Relaxed surfaces of ZrSn2 (P6222)

Miller indices refer to the conventional cell with roughly a = 5.5 Å, c = 7.7 Å. A slab's termination, or an adsorbate's site, needn't be the most stable one. Unless it was free, the lattice is the bulk crystal's, which may come from another functional.

A (11-21) slab (18 Sn and 9 Zr atoms), relaxed in RPBE with the first 15 atoms held:
27
Lattice="9.5966 0 0 4.6661 8.3859 0 0 0 21.1827" pbc="T T F"
Sn 7.453 5.506 6.286
Sn 5.857 8.243 6.431
Sn 7.076 0.526 6.625
Zr 9.21 2.692 6.676
Sn 4.085 5.814 6.685
Zr 5.647 3.194 6.849
Sn 2.701 2.484 6.871
Sn 10.523 5.33 7.071
Zr 8.901 8.041 7.154
Sn 9.145 0.668 8.988
Sn 7.522 3.589 9.088
Zr 5.967 6.311 9.169
Sn 5.558 1.227 9.341
Sn 3.855 4.123 9.341
Zr 11.839 6.867 9.341
Zr 10.511 3.345 9.51
Sn 2.538 0.659 9.606
Sn 8.969 6.207 9.695
Zr 7.572 1.618 11.533
Sn 4.229 7.267 11.623
Zr 3.801 2.102 11.847
Sn 5.847 4.335 11.824
Sn 11.856 4.742 11.995
Zr 7.167 7.131 12.009
Sn 10.1 7.937 12.054
Sn 8.869 4.367 12.249
Sn 10.491 1.65 12.396
